Relaxed structures: Fm-3m Pd(100) on P63/m Si3N4(10-10)

9 cells of Pd(100) on 3 of Si3N4(10-10), with [011] along [1-213]; the film is strained by +0.8% and −4.0% in the plane and +2.6% along its normal. The learned potential PET-MAD placed the film on the substrate, for up to three pairs of terminations. DFT then relaxed up to 6 Å on each side of the interface, with the rest of the substrate held and the rest of the film rigid, and the same atoms of each slab alone.

The strained slab of Fm-3m Pd(100) alone (Pd54), relaxed in r2SCAN+rVV10:
54
Lattice="2.9027 7.5971 0 -8.7082 0 0 0 0 23.04" pbc="T T F"
Pd -0.339 0.186 6.569
Pd -2.923 1.018 6.57
Pd -5.502 1.872 6.568
Pd 0.628 2.718 6.568
Pd -1.953 3.549 6.569
Pd -4.53 4.403 6.569
Pd 1.598 5.25 6.569
Pd -0.989 6.081 6.57
Pd -3.566 6.936 6.568
Pd -4.698 0.179 8.541
Pd -7.276 1.029 8.543
Pd -1.15 1.868 8.544
Pd -3.732 2.711 8.542
Pd -6.31 3.561 8.542
Pd -0.184 4.399 8.544
Pd -2.765 5.245 8.542
Pd -5.343 6.092 8.542
Pd 0.786 6.932 8.542
Pd -0.345 0.18 10.528
Pd -2.927 1.022 10.528
Pd -5.506 1.87 10.528
Pd 0.621 2.712 10.529
Pd -1.96 3.555 10.528
Pd -4.539 4.402 10.528
Pd 1.589 5.245 10.53
Pd -0.992 6.088 10.528
Pd -3.571 6.934 10.528
Pd -4.702 0.179 12.509
Pd -7.283 1.023 12.509
Pd -1.155 1.867 12.509
Pd -3.735 2.711 12.509
Pd -6.315 3.555 12.509
Pd -0.187 4.399 12.509
Pd -2.767 5.243 12.509
Pd -5.348 6.087 12.509
Pd 0.78 6.931 12.509
Pd -0.353 0.173 14.495
Pd -2.934 1.017 14.495
Pd -5.514 1.861 14.495
Pd 0.614 2.706 14.495
Pd -1.966 3.55 14.495
Pd -4.546 4.394 14.495
Pd 1.582 5.238 14.495
Pd -0.998 6.082 14.495
Pd -3.579 6.926 14.495
Pd -4.707 0.173 16.472
Pd -7.288 1.017 16.472
Pd -1.16 1.862 16.472
Pd -3.74 2.706 16.472
Pd -6.32 3.55 16.472
Pd -0.192 4.394 16.472
Pd -2.772 5.238 16.472
Pd -5.353 6.082 16.472
Pd 0.775 6.926 16.472
